Relaxed structures from a DFT study of these cases:
- (benzene)(1,3-cyclohexadiene)ruthenium adsorbed on a full inhibitor layer of acetylacetone (enol) (bound by Hacac → C5H7O2* + ½ H2; 2.5 per nm²) on bare Ru(0001)
- the reaction Ru(C6H6)(chd) → C12H13Ru* + H* (by C-H scission; Ru(C6H6)(chd) = (benzene)(1,3-cyclohexadiene)ruthenium) at a full inhibitor layer of acetylacetone (enol) (bound by Hacac → C5H7O2* + ½ H2; 2.5 per nm²) on bare Ru(0001)
- the reaction Ru(C6H6)(chd) → Ru(chd)* + C6H6* (Ru(C6H6)(chd) = (benzene)(1,3-cyclohexadiene)ruthenium) at a full inhibitor layer of acetylacetone (enol) (bound by Hacac → C5H7O2* + ½ H2; 2.5 per nm²) on bare Ru(0001)
- the reaction [C5H7O2]* + Ru(C6H6)(chd) → [C5H7O2]Ru(C6H6)* + chd (Ru(C6H6)(chd) = (benzene)(1,3-cyclohexadiene)ruthenium) at a full inhibitor layer of acetylacetone (enol) (bound by Hacac → C5H7O2* + ½ H2; 2.5 per nm²) on bare Ru(0001)
- (benzene)(1,3-cyclohexadiene)ruthenium adsorbed on a full inhibitor layer of acetylacetone (enol) (bound by Hacac → C5H7O2* + ½ H2; 2.5 per nm²), less one molecule per cell, on bare Ru(0001)
- the reaction Ru(C6H6)(chd) → C12H13Ru* + H* (by C-H scission; Ru(C6H6)(chd) = (benzene)(1,3-cyclohexadiene)ruthenium) at a full inhibitor layer of acetylacetone (enol) (bound by Hacac → C5H7O2* + ½ H2; 2.5 per nm²), less one molecule per cell, on bare Ru(0001)

They can include metastable forms and reference structures, such as a clean host or a free molecule. Learned potentials proposed many of the starting structures, and made any amorphous part.

A slab (C32H42O8Ru101), relaxed in r2SCAN+rVV10 with the first 50 atoms held:
183
Lattice="13.485 0 0 -6.7425 11.6784 0 0 0 27.5" pbc="T T F"
Ru 0 1.557 6
Ru 2.697 1.557 6
Ru 5.394 1.557 6
Ru 8.091 1.557 6
Ru 10.788 1.557 6
Ru -1.349 3.893 6
Ru 1.348 3.893 6
Ru 4.045 3.893 6
Ru 6.742 3.893 6
Ru 9.439 3.893 6
Ru -2.697 6.229 6
Ru 0 6.229 6
Ru 2.697 6.229 6
Ru 5.394 6.229 6
Ru 8.091 6.229 6
Ru -4.046 8.564 6
Ru -1.349 8.564 6
Ru 1.348 8.564 6
Ru 4.045 8.564 6
Ru 6.742 8.564 6
Ru -5.394 10.9 6
Ru -2.697 10.9 6
Ru 0 10.9 6
Ru 2.697 10.9 6
Ru 5.394 10.9 6
Ru 1.348 0.779 8.126
Ru 4.045 0.779 8.126
Ru 6.742 0.779 8.126
Ru 9.439 0.779 8.126
Ru 12.136 0.779 8.126
Ru 0 3.114 8.126
Ru 2.697 3.114 8.126
Ru 5.394 3.114 8.126
Ru 8.091 3.114 8.126
Ru 10.788 3.114 8.126
Ru -1.349 5.45 8.126
Ru 1.348 5.45 8.126
Ru 4.045 5.45 8.126
Ru 6.742 5.45 8.126
Ru 9.439 5.45 8.126
Ru -2.697 7.786 8.126
Ru 0 7.786 8.126
Ru 2.697 7.786 8.126
Ru 5.394 7.786 8.126
Ru 8.091 7.786 8.126
Ru -4.046 10.121 8.126
Ru -1.349 10.121 8.126
Ru 1.348 10.121 8.126
Ru 4.045 10.121 8.126
Ru 6.742 10.121 8.126
Ru -0.001 1.553 10.25
Ru 2.682 1.554 10.239
Ru 5.399 1.559 10.238
Ru 1.359 3.894 10.246
Ru 2.71 6.22 10.245
Ru 5.396 6.226 10.239
Ru -1.348 8.565 10.249
Ru 1.352 8.573 10.247
Ru -2.699 10.89 10.241
Ru 0.013 10.91 10.239
Ru 2.714 10.903 10.229
Ru 8.101 1.552 10.26
Ru 10.786 1.551 10.254
Ru -1.343 3.892 10.252
Ru 4.033 3.898 10.25
Ru 6.749 3.897 10.256
Ru 9.442 3.897 10.258
Ru -2.707 6.227 10.251
Ru 0.011 6.217 10.258
Ru 8.094 6.24 10.262
Ru -4.051 8.554 10.255
Ru 4.043 8.558 10.269
Ru 6.743 8.563 10.281
Ru -5.402 10.9 10.26
Ru 5.381 10.901 10.252
Ru 5.412 3.122 12.249
Ru 1.311 0.782 12.322
Ru 4.038 0.79 12.274
Ru 6.7 0.781 12.286
Ru 12.137 0.772 12.282
Ru 2.73 3.044 12.332
Ru -0.011 3.104 12.275
Ru 8.088 3.117 12.318
Ru 10.846 3.103 12.28
Ru -1.327 5.431 12.272
Ru 6.749 5.43 12.278
Ru -2.648 7.777 12.298
Ru -0.007 7.783 12.253
Ru 2.67 7.809 12.301
Ru 5.37 7.774 12.324
Ru -4.02 10.12 12.288
Ru -1.347 10.131 12.258
Ru 1.306 10.103 12.321
Ru 4.061 10.133 12.289
Ru 6.684 10.139 12.311
Ru 9.479 5.426 12.355
Ru 1.31 5.452 12.358
Ru 8.075 7.808 12.405
Ru 9.486 0.813 12.459
Ru 4.099 5.386 12.454
H 3.995 0.842 14.135
C 3.567 1.924 14.178
H 6.695 10.632 14.349
O 6.734 0.66 14.395
O 1.424 0.955 14.448
C 4.819 5.878 14.445
C 2.315 6.259 14.438
O 2.535 7.576 14.398
O -2.757 7.737 14.419
C 8.232 9.051 14.436
C 1.014 11.485 14.441
C 9.354 1.753 14.46
O 8.252 2.649 14.502
C 3.479 5.398 14.532
C 9.775 5.557 14.524
C 0.997 5.73 14.531
C -3.854 6.976 14.467
O 5.034 7.284 14.518
H -3.344 9.114 14.542
O -4.091 9.82 14.459
C 0.777 10.08 14.459
C 9.092 0.355 14.553
H 7.454 2.024 14.569
H 11.001 3.177 14.638
H 6.886 5.177 14.595
C 8.348 7.641 14.564
H 4.089 7.651 14.593
H 4.316 2.497 14.728
H -0.25 9.801 14.713
H -2.718 5.251 14.85
H 0.212 6.438 14.792
C 2.316 1.795 14.888
H 3.313 4.407 14.927
H 1.531 9.443 14.911
H 0.89 4.745 14.977
H 8.973 4.99 14.988
H 7.517 7.112 15.007
C 7.052 9.778 14.976
H 3.119 11.398 14.972
C 5.922 5.124 15.127
H 6.226 9.098 15.143
H 11.319 1.555 15.248
C 10.55 2.317 15.156
H 5.675 4.065 15.202
H 0.279 1.127 15.504
H 3.823 9.508 15.78
H 7.332 10.266 15.917
C 2.049 2.493 16.106
H 6.081 5.527 16.136
H 10.261 2.659 16.158
O -0.081 1.522 16.36
H 2.814 3.126 16.533
H 0.779 7.776 16.54
C 0.872 2.337 16.79
C 4.061 9.697 16.824
H 2.43 5.987 17.098
H 5.48 8.037 17.068
H 2.539 11.169 17.188
C 1.173 7.698 17.545
C 4.981 8.876 17.541
C 3.387 10.662 17.642
H -0.333 3.678 17.901
C 2.125 6.698 17.857
H 11.444 0.625 18.09
C 0.538 3.035 18.057
H 0.181 9.486 18.241
H 1.365 3.644 18.414
Ru 3.037 8.654 18.362
C 0.836 8.668 18.513
C 4.178 11.501 18.627
H 0.262 2.303 18.821
C 5.056 9.177 18.939
C 2.658 6.615 19.171
H 10.225 0.31 19.316
H 6.2 10.973 19.252
H 3.398 5.862 19.412
C 5.169 10.619 19.396
H 5.598 8.459 19.552
C 1.375 8.604 19.831
C 2.28 7.568 20.149
H 4.975 10.668 20.47
H 1.111 9.349 20.569
H 2.735 7.535 21.131

A slab (C32H42O8Ru101), relaxed in r2SCAN+rVV10 with the first 50 atoms held:
183
Lattice="13.485 0 0 -6.7425 11.6784 0 0 0 27.5" pbc="T T F"
Ru 0 1.557 6
Ru 2.697 1.557 6
Ru 5.394 1.557 6
Ru 8.091 1.557 6
Ru 10.788 1.557 6
Ru -1.349 3.893 6
Ru 1.348 3.893 6
Ru 4.045 3.893 6
Ru 6.742 3.893 6
Ru 9.439 3.893 6
Ru -2.697 6.229 6
Ru 0 6.229 6
Ru 2.697 6.229 6
Ru 5.394 6.229 6
Ru 8.091 6.229 6
Ru -4.046 8.564 6
Ru -1.349 8.564 6
Ru 1.348 8.564 6
Ru 4.045 8.564 6
Ru 6.742 8.564 6
Ru -5.394 10.9 6
Ru -2.697 10.9 6
Ru 0 10.9 6
Ru 2.697 10.9 6
Ru 5.394 10.9 6
Ru 1.348 0.779 8.126
Ru 4.045 0.779 8.126
Ru 6.742 0.779 8.126
Ru 9.439 0.779 8.126
Ru 12.136 0.779 8.126
Ru 0 3.114 8.126
Ru 2.697 3.114 8.126
Ru 5.394 3.114 8.126
Ru 8.091 3.114 8.126
Ru 10.788 3.114 8.126
Ru -1.349 5.45 8.126
Ru 1.348 5.45 8.126
Ru 4.045 5.45 8.126
Ru 6.742 5.45 8.126
Ru 9.439 5.45 8.126
Ru -2.697 7.786 8.126
Ru 0 7.786 8.126
Ru 2.697 7.786 8.126
Ru 5.394 7.786 8.126
Ru 8.091 7.786 8.126
Ru -4.046 10.121 8.126
Ru -1.349 10.121 8.126
Ru 1.348 10.121 8.126
Ru 4.045 10.121 8.126
Ru 6.742 10.121 8.126
Ru 0 1.553 10.25
Ru 2.682 1.556 10.237
Ru 5.399 1.561 10.238
Ru 1.357 3.895 10.244
Ru 2.71 6.22 10.247
Ru 5.398 6.227 10.239
Ru -1.348 8.566 10.249
Ru 1.352 8.572 10.246
Ru -2.699 10.888 10.242
Ru 0.013 10.91 10.237
Ru 2.715 10.905 10.227
Ru 8.102 1.552 10.26
Ru 10.785 1.55 10.255
Ru -1.343 3.892 10.253
Ru 4.033 3.899 10.252
Ru 6.75 3.896 10.257
Ru 9.442 3.898 10.258
Ru -2.707 6.227 10.251
Ru 0.011 6.217 10.259
Ru 8.094 6.24 10.262
Ru -4.051 8.554 10.255
Ru 4.042 8.557 10.27
Ru 6.744 8.564 10.279
Ru -5.402 10.902 10.26
Ru 5.382 10.901 10.252
Ru 5.411 3.121 12.249
Ru 1.312 0.782 12.326
Ru 4.038 0.79 12.272
Ru 6.703 0.781 12.283
Ru 12.14 0.771 12.283
Ru 2.731 3.044 12.332
Ru -0.009 3.104 12.274
Ru 8.09 3.115 12.319
Ru 10.846 3.104 12.281
Ru -1.328 5.431 12.273
Ru 6.75 5.43 12.28
Ru -2.652 7.778 12.296
Ru -0.007 7.78 12.254
Ru 2.672 7.81 12.304
Ru 5.374 7.778 12.321
Ru -4.024 10.119 12.288
Ru -1.346 10.13 12.26
Ru 1.304 10.103 12.315
Ru 4.062 10.133 12.287
Ru 6.683 10.14 12.308
Ru 9.478 5.426 12.354
Ru 1.312 5.454 12.358
Ru 8.068 7.815 12.415
Ru 9.491 0.809 12.471
Ru 4.098 5.391 12.45
H 3.999 0.866 14.129
C 3.564 1.945 14.167
O 6.746 0.662 14.385
O 1.437 0.946 14.45
C 4.844 5.884 14.439
O 2.567 7.589 14.413
O -2.781 7.735 14.406
C 8.203 9.039 14.442
C 0.773 10.081 14.444
H 6.648 10.602 14.397
C 1.025 11.484 14.437
C 9.363 1.75 14.461
O 8.26 2.646 14.503
C 3.506 5.408 14.536
C 9.767 5.552 14.525
C 1.031 5.746 14.537
C 2.348 6.273 14.457
C -3.874 6.97 14.462
O 5.06 7.289 14.514
H -3.37 9.119 14.547
O -4.12 9.815 14.452
C 9.102 0.35 14.572
H 7.461 2.02 14.57
H 11 3.187 14.604
H 6.909 5.157 14.555
C 8.329 7.63 14.575
H 4.114 7.659 14.587
H 4.312 2.513 14.724
H -0.252 9.813 14.717
H -2.721 5.257 14.849
H 0.256 6.457 14.809
C 2.316 1.803 14.881
H 3.339 4.417 14.93
H 1.526 9.432 14.879
H 0.919 4.759 14.979
H 8.973 4.977 14.992
H 7.503 7.096 15.019
C 7.036 9.768 15.025
H 3.122 11.388 15.002
C 10.561 2.331 15.14
C 5.952 5.12 15.103
H 11.341 1.581 15.238
H 5.692 4.065 15.189
H 6.221 9.083 15.235
H 0.296 1.099 15.53
H -2.136 11.154 15.672
H -1.05 7.697 15.877
H 7.365 10.269 15.943
C 2.039 2.52 16.083
H 10.277 2.693 16.137
H 6.135 5.525 16.106
O -0.067 1.506 16.377
H 2.793 3.176 16.494
C -2.168 11.283 16.748
C 0.868 2.361 16.773
C -0.998 7.861 16.945
H 6.641 0.314 16.98
H 1.077 8.496 16.964
H -4.054 10.322 17.065
H -3.094 7.406 17.226
C 5.708 0.071 17.477
C 0.188 8.327 17.559
C -3.26 10.865 17.574
C -2.172 7.695 17.716
H -0.368 3.714 17.829
C 0.523 3.106 18.008
Ru -1.473 9.75 18.058
H 1.337 3.755 18.322
H 2.381 0.834 18.409
C 3.033 0.02 18.755
H 0.281 2.407 18.812
C 5.53 0.045 18.897
C 0.195 8.603 18.949
C -2.157 7.927 19.124
H 1.084 9.009 19.414
H -4.32 11.075 19.414
H 6.425 0.212 19.495
C 4.247 0.575 19.509
H 4.252 1.674 19.486
H -3.06 7.805 19.708
C -0.972 8.382 19.733
H 4.208 0.292 20.564
H -0.964 8.622 20.788

A slab (C32H42O8Ru101), relaxed in r2SCAN+rVV10 with the first 50 atoms held:
183
Lattice="13.485 0 0 -6.7425 11.6784 0 0 0 27.5" pbc="T T F"
Ru 0 1.557 6
Ru 2.697 1.557 6
Ru 5.394 1.557 6
Ru 8.091 1.557 6
Ru 10.788 1.557 6
Ru -1.349 3.893 6
Ru 1.348 3.893 6
Ru 4.045 3.893 6
Ru 6.742 3.893 6
Ru 9.439 3.893 6
Ru -2.697 6.229 6
Ru 0 6.229 6
Ru 2.697 6.229 6
Ru 5.394 6.229 6
Ru 8.091 6.229 6
Ru -4.046 8.564 6
Ru -1.349 8.564 6
Ru 1.348 8.564 6
Ru 4.045 8.564 6
Ru 6.742 8.564 6
Ru -5.394 10.9 6
Ru -2.697 10.9 6
Ru 0 10.9 6
Ru 2.697 10.9 6
Ru 5.394 10.9 6
Ru 1.348 0.779 8.126
Ru 4.045 0.779 8.126
Ru 6.742 0.779 8.126
Ru 9.439 0.779 8.126
Ru 12.136 0.779 8.126
Ru 0 3.114 8.126
Ru 2.697 3.114 8.126
Ru 5.394 3.114 8.126
Ru 8.091 3.114 8.126
Ru 10.788 3.114 8.126
Ru -1.349 5.45 8.126
Ru 1.348 5.45 8.126
Ru 4.045 5.45 8.126
Ru 6.742 5.45 8.126
Ru 9.439 5.45 8.126
Ru -2.697 7.786 8.126
Ru 0 7.786 8.126
Ru 2.697 7.786 8.126
Ru 5.394 7.786 8.126
Ru 8.091 7.786 8.126
Ru -4.046 10.121 8.126
Ru -1.349 10.121 8.126
Ru 1.348 10.121 8.126
Ru 4.045 10.121 8.126
Ru 6.742 10.121 8.126
Ru -0.006 1.546 10.248
Ru 2.697 1.545 10.245
Ru 5.401 1.564 10.244
Ru 1.361 3.892 10.238
Ru 9.443 3.894 10.247
Ru 2.71 6.222 10.242
Ru 5.396 6.224 10.237
Ru 1.348 8.571 10.244
Ru -2.702 10.893 10.223
Ru 0.006 10.91 10.244
Ru 2.704 10.907 10.216
Ru 5.376 10.902 10.232
Ru 8.101 1.551 10.259
Ru 10.787 1.557 10.253
Ru -1.346 3.901 10.252
Ru 4.044 3.892 10.255
Ru 6.748 3.894 10.254
Ru -2.701 6.231 10.261
Ru 0.004 6.221 10.257
Ru 8.098 6.229 10.277
Ru -4.053 8.551 10.262
Ru -1.353 8.563 10.259
Ru 4.047 8.566 10.273
Ru 6.738 8.579 10.28
Ru -5.414 10.896 10.263
Ru 1.348 0.82 12.318
Ru 4.061 0.782 12.33
Ru 6.72 0.777 12.298
Ru 12.17 0.78 12.284
Ru -0.016 3.113 12.265
Ru 2.707 3.086 12.273
Ru 5.394 3.099 12.264
Ru 8.097 3.108 12.315
Ru 10.845 3.108 12.279
Ru -1.336 5.428 12.281
Ru 6.754 5.431 12.282
Ru 9.467 5.447 12.35
Ru 1.304 5.452 12.345
Ru -2.688 7.777 12.341
Ru -0.012 7.788 12.257
Ru 2.668 7.796 12.3
Ru 5.388 7.752 12.335
Ru 8.088 7.796 12.3
Ru -4.025 10.134 12.288
Ru -1.363 10.125 12.267
Ru 1.326 10.095 12.314
Ru 4.034 10.143 12.299
Ru 9.508 0.814 12.443
Ru 4.09 5.371 12.431
Ru 6.741 10.154 12.468
H 5.344 9.394 13.308
C -3.042 11.252 14.12
O 2.03 1.318 14.266
H -3.891 10.525 14.255
O 6.846 0.641 14.408
C 9.444 1.777 14.446
C 4.874 5.802 14.419
C 2.39 6.228 14.446
O 2.626 7.539 14.4
C 1.143 11.483 14.444
C 3.286 0.915 14.513
O 8.321 2.647 14.501
H 6.95 5.096 14.463
C 3.531 5.339 14.53
C 1.059 5.737 14.518
C 9.495 5.694 14.524
O 5.113 7.191 14.47
O -2.632 7.636 14.498
H 7.54 7.903 14.494
C 0.922 10.079 14.466
C 7.193 10.051 14.511
C 9.212 0.372 14.55
H 7.536 2 14.575
H 8.605 6.327 14.563
H 4.188 7.593 14.577
H -2.156 10.895 14.65
H 11.003 3.296 14.662
H 0.318 6.488 14.769
H -0.088 9.794 14.75
H 3.359 4.341 14.91
H 1.684 9.445 14.904
H 0.907 4.769 14.984
C 6.004 5.033 15.032
C -2.891 6.475 15.026
H 3.254 11.421 14.955
H -0.081 0.386 15.105
C 10.629 2.379 15.142
H 5.748 3.975 15.109
H 9.324 4.77 15.069
C 7.67 8.833 15.068
H 11.451 1.665 15.176
C -6.34 11.146 15.417
C 4.012 1.633 15.538
H 1.759 2.336 15.532
H -1.56 8.191 15.485
H 5.049 1.367 15.69
H 3.563 9.256 15.917
H 6.229 5.441 16.026
C -2.104 6.046 16.136
H 10.334 2.645 16.167
O 2.108 2.828 16.322
O -0.935 8.082 16.273
C 8.312 8.763 16.333
C 3.415 2.5 16.398
H -2.29 5.07 16.559
C -1.157 6.855 16.713
H 8.701 7.82 16.701
Ru 6.293 9.562 16.68
C -5.654 11.131 16.672
C 4.177 9.337 16.807
H 4.221 11.483 16.915
H 4.707 7.204 16.962
C -5.041 9.944 17.113
H 1.111 0.343 17.289
H 4.052 4.264 17.401
C 4.814 8.197 17.385
C 4.53 10.575 17.429
C 4.114 3.177 17.52
H 0.755 6.453 17.496
H 5.16 2.883 17.57
C -0.283 6.452 17.841
H -4.559 9.907 18.082
H -0.536 5.461 18.212
H 3.625 2.934 18.468
C 5.693 8.511 18.47
H -0.35 7.182 18.651
H 6.345 7.706 18.805
C 4.556 10.689 18.941
H 5.071 11.612 19.22
H 3.53 10.782 19.323
C 5.258 9.472 19.557
H 6.135 9.783 20.13
H 4.595 8.957 20.266

A slab (C26H34O8Ru101), relaxed in r2SCAN+rVV10 with the first 50 atoms held:
169
Lattice="13.485 0 0 -6.7425 11.6784 0 0 0 27.5" pbc="T T F"
Ru 0 1.557 6
Ru 2.697 1.557 6
Ru 5.394 1.557 6
Ru 8.091 1.557 6
Ru 10.788 1.557 6
Ru -1.349 3.893 6
Ru 1.348 3.893 6
Ru 4.045 3.893 6
Ru 6.742 3.893 6
Ru 9.439 3.893 6
Ru -2.697 6.229 6
Ru 0 6.229 6
Ru 2.697 6.229 6
Ru 5.394 6.229 6
Ru 8.091 6.229 6
Ru -4.046 8.564 6
Ru -1.349 8.564 6
Ru 1.348 8.564 6
Ru 4.045 8.564 6
Ru 6.742 8.564 6
Ru -5.394 10.9 6
Ru -2.697 10.9 6
Ru 0 10.9 6
Ru 2.697 10.9 6
Ru 5.394 10.9 6
Ru 1.348 0.779 8.126
Ru 4.045 0.779 8.126
Ru 6.742 0.779 8.126
Ru 9.439 0.779 8.126
Ru 12.136 0.779 8.126
Ru 0 3.114 8.126
Ru 2.697 3.114 8.126
Ru 5.394 3.114 8.126
Ru 8.091 3.114 8.126
Ru 10.788 3.114 8.126
Ru -1.349 5.45 8.126
Ru 1.348 5.45 8.126
Ru 4.045 5.45 8.126
Ru 6.742 5.45 8.126
Ru 9.439 5.45 8.126
Ru -2.697 7.786 8.126
Ru 0 7.786 8.126
Ru 2.697 7.786 8.126
Ru 5.394 7.786 8.126
Ru 8.091 7.786 8.126
Ru -4.046 10.121 8.126
Ru -1.349 10.121 8.126
Ru 1.348 10.121 8.126
Ru 4.045 10.121 8.126
Ru 6.742 10.121 8.126
Ru 5.392 1.563 10.242
Ru -1.343 3.894 10.249
Ru 1.356 3.894 10.242
Ru 4.04 3.901 10.245
Ru -2.709 6.23 10.248
Ru 5.394 6.228 10.238
Ru -1.35 8.567 10.248
Ru 1.356 8.573 10.249
Ru 0.012 10.915 10.236
Ru 2.717 10.904 10.221
Ru 0 1.554 10.252
Ru 2.689 1.552 10.25
Ru 8.104 1.553 10.259
Ru 10.787 1.551 10.253
Ru 6.748 3.899 10.257
Ru 9.44 3.9 10.253
Ru 0.01 6.217 10.259
Ru 2.707 6.224 10.259
Ru 8.089 6.242 10.258
Ru -4.052 8.554 10.26
Ru 4.047 8.555 10.271
Ru 6.745 8.566 10.281
Ru -5.402 10.901 10.256
Ru -2.705 10.906 10.253
Ru 5.381 10.903 10.253
Ru 1.336 0.79 12.329
Ru 4.028 0.827 12.311
Ru 6.7 0.794 12.285
Ru 12.144 0.772 12.286
Ru -0.009 3.111 12.274
Ru 2.687 3.13 12.268
Ru 5.395 3.119 12.256
Ru 8.094 3.114 12.316
Ru 10.838 3.104 12.274
Ru -1.332 5.426 12.271
Ru 6.744 5.43 12.28
Ru -2.649 7.777 12.296
Ru -0.009 7.778 12.252
Ru 2.675 7.818 12.304
Ru 5.381 7.769 12.33
Ru -4.03 10.117 12.288
Ru -1.343 10.13 12.258
Ru 1.309 10.105 12.302
Ru 4.068 10.129 12.29
Ru 6.681 10.141 12.302
Ru 9.481 5.425 12.35
Ru 1.305 5.46 12.35
Ru 8.066 7.83 12.44
Ru 9.5 0.807 12.472
Ru 4.075 5.375 12.481
O 6.778 0.68 14.389
C 4.866 5.792 14.448
O -2.751 7.716 14.419
C 8.199 8.978 14.442
C 0.76 10.091 14.399
C 1.043 11.49 14.42
O 1.497 0.894 14.457
C 3.878 0.973 14.487
C 9.408 1.731 14.459
O 8.313 2.642 14.511
H 6.938 5.059 14.527
C 9.819 5.519 14.517
C -3.835 6.935 14.47
O 5.127 7.195 14.547
O 2.647 7.593 14.461
H -3.368 9.065 14.532
O -4.122 9.766 14.451
H 6.7 10.576 14.51
H -2.73 11.563 14.522
C 9.125 0.333 14.565
H 7.509 2.024 14.575
C 3.519 5.344 14.603
C 1.009 5.882 14.59
H 4.21 7.606 14.625
C 8.355 7.571 14.584
H 11.07 3.137 14.657
H 0.275 6.708 14.668
H -0.272 9.839 14.668
H -2.663 5.226 14.824
C 2.411 6.268 14.814
H 1.494 9.435 14.856
C 2.589 1.324 15.009
H 4.699 1.463 15.003
H 3.369 4.345 15.002
H 0.673 4.946 15.03
H 9.033 4.934 14.984
H 7.542 7.016 15.029
H 3.141 11.353 14.979
H 5.707 3.933 15.081
C 5.977 4.991 15.064
C 7.055 9.7 15.085
H 11.375 1.507 15.233
C 10.61 2.278 15.162
H 0.384 1.629 15.263
H 6.222 9.024 15.253
O 0.101 2.202 16.049
H 7.407 10.117 16.037
H 6.157 5.335 16.092
C 2.455 2.148 16.17
H 10.329 2.607 16.171
Ru 1.734 7.352 16.366
C 1.233 2.541 16.645
H 3.347 2.452 16.7
H 3.244 9.708 17.151
H 0.804 10.189 17.262
H 0.756 4.401 17.495
C 2.572 8.953 17.546
C 1.175 9.233 17.605
C 1.045 3.403 17.835
H -0.778 8.373 17.911
H 4.175 7.54 17.977
C 3.106 7.711 17.986
C 0.292 8.215 17.962
C 0.805 6.928 18.299
H 1.961 3.48 18.416
C 2.203 6.684 18.369
H 0.239 3.015 18.46
H 0.11 6.131 18.526
H 2.571 5.713 18.67

A slab (C27H35O6Ru101), relaxed in r2SCAN+rVV10 with the first 50 atoms held:
169
Lattice="13.485 0 0 -6.7425 11.6784 0 0 0 27.5" pbc="T T F"
Ru 0 1.557 6
Ru 2.697 1.557 6
Ru 5.394 1.557 6
Ru 8.091 1.557 6
Ru 10.788 1.557 6
Ru -1.349 3.893 6
Ru 1.348 3.893 6
Ru 4.045 3.893 6
Ru 6.742 3.893 6
Ru 9.439 3.893 6
Ru -2.697 6.229 6
Ru 0 6.229 6
Ru 2.697 6.229 6
Ru 5.394 6.229 6
Ru 8.091 6.229 6
Ru -4.046 8.564 6
Ru -1.349 8.564 6
Ru 1.348 8.564 6
Ru 4.045 8.564 6
Ru 6.742 8.564 6
Ru -5.394 10.9 6
Ru -2.697 10.9 6
Ru 0 10.9 6
Ru 2.697 10.9 6
Ru 5.394 10.9 6
Ru 1.348 0.779 8.126
Ru 4.045 0.779 8.126
Ru 6.742 0.779 8.126
Ru 9.439 0.779 8.126
Ru 12.136 0.779 8.126
Ru 0 3.114 8.126
Ru 2.697 3.114 8.126
Ru 5.394 3.114 8.126
Ru 8.091 3.114 8.126
Ru 10.788 3.114 8.126
Ru -1.349 5.45 8.126
Ru 1.348 5.45 8.126
Ru 4.045 5.45 8.126
Ru 6.742 5.45 8.126
Ru 9.439 5.45 8.126
Ru -2.697 7.786 8.126
Ru 0 7.786 8.126
Ru 2.697 7.786 8.126
Ru 5.394 7.786 8.126
Ru 8.091 7.786 8.126
Ru -4.046 10.121 8.126
Ru -1.349 10.121 8.126
Ru 1.348 10.121 8.126
Ru 4.045 10.121 8.126
Ru 6.742 10.121 8.126
Ru 0.002 1.556 10.242
Ru 10.781 1.554 10.246
Ru 1.353 3.895 10.238
Ru 4.053 3.896 10.234
Ru -2.71 6.228 10.25
Ru 2.707 6.221 10.237
Ru 5.401 6.223 10.235
Ru -1.354 8.572 10.245
Ru 1.347 8.573 10.244
Ru -5.394 10.89 10.237
Ru 0.006 10.914 10.241
Ru 2.71 10.907 10.223
Ru 2.698 1.56 10.268
Ru 5.389 1.563 10.257
Ru 8.097 1.55 10.26
Ru -1.343 3.892 10.26
Ru 6.753 3.892 10.259
Ru 9.439 3.895 10.259
Ru 0.004 6.222 10.253
Ru 8.088 6.238 10.255
Ru -4.052 8.551 10.264
Ru 4.047 8.557 10.269
Ru 6.747 8.564 10.271
Ru -2.712 10.911 10.262
Ru 5.385 10.904 10.252
Ru 6.685 0.775 12.307
Ru 12.158 0.766 12.284
Ru 0.018 3.096 12.302
Ru 5.387 3.104 12.275
Ru 8.09 3.105 12.322
Ru 10.829 3.098 12.276
Ru 2.674 3.172 12.317
Ru -1.33 5.429 12.27
Ru 6.746 5.426 12.277
Ru -2.652 7.78 12.293
Ru -0.013 7.791 12.255
Ru 2.684 7.82 12.288
Ru 5.385 7.769 12.322
Ru -4.039 10.13 12.313
Ru 1.312 10.102 12.305
Ru 4.071 10.131 12.284
Ru -1.368 10.154 12.264
Ru 6.697 10.151 12.288
Ru 1.245 0.731 12.354
Ru 4.084 0.771 12.353
Ru 4.084 5.374 12.419
Ru 9.482 5.419 12.351
Ru 1.304 5.481 12.354
Ru 9.496 0.801 12.468
Ru 8.056 7.836 12.452
Ru 2.349 1.613 14.218
O 6.791 0.625 14.423
C 4.807 5.804 14.43
C 2.338 6.326 14.432
O 2.644 7.625 14.394
O -2.745 7.684 14.405
C 0.85 10.046 14.435
C 1.074 11.454 14.441
C 9.418 1.72 14.463
O 8.315 2.617 14.523
C 3.445 5.393 14.498
C 9.86 5.474 14.511
C 0.978 5.917 14.503
C -3.814 6.884 14.461
O 5.084 7.194 14.512
C 8.177 8.896 14.471
H -3.391 9.04 14.542
O -4.161 9.714 14.487
C 9.153 0.32 14.564
H 7.516 1.993 14.597
H 11.064 3.147 14.624
H 6.837 4.995 14.585
C 8.365 7.492 14.583
H 4.148 7.604 14.58
H -0.166 9.746 14.69
H 6.749 10.51 14.664
H 3.24 4.39 14.846
H -2.616 5.195 14.808
H 0.271 6.705 14.764
H 0.762 4.953 14.945
H 1.613 9.412 14.873
H 9.082 4.878 14.98
H 7.566 6.91 15.021
H 3.177 11.35 14.975
C 10.629 2.284 15.146
H 5.544 3.923 15.116
C 5.86 4.968 15.096
H 11.408 1.522 15.203
H 6.169 8.916 15.208
C 7.032 9.571 15.159
H 3.258 0.496 15.535
H 0.307 3.082 15.62
H 0.329 0.591 15.748
H -1.935 10.25 15.81
C 1.227 1.165 15.932
C 1.217 2.576 15.925
H 6.017 5.317 16.125
H 10.358 2.619 16.155
H 7.344 9.829 16.18
C 2.474 0.507 16.41
H -4.393 11.117 16.573
C 2.191 3.307 16.713
H 2.143 4.39 16.706
C -1.717 9.998 16.842
H -3.298 8.551 16.998
H -0.078 11.373 16.962
C 3.1 2.686 17.488
C -2.49 9.059 17.514
C -0.672 10.64 17.496
C 3.167 1.199 17.582
H 4.202 0.856 17.651
H 3.772 3.269 18.109
H 2.69 0.872 18.518
C -2.218 8.762 18.846
C -0.4 10.344 18.827
H 0.414 10.843 19.339
H -2.816 8.027 19.371
C -1.174 9.406 19.502
H -0.962 9.173 20.539
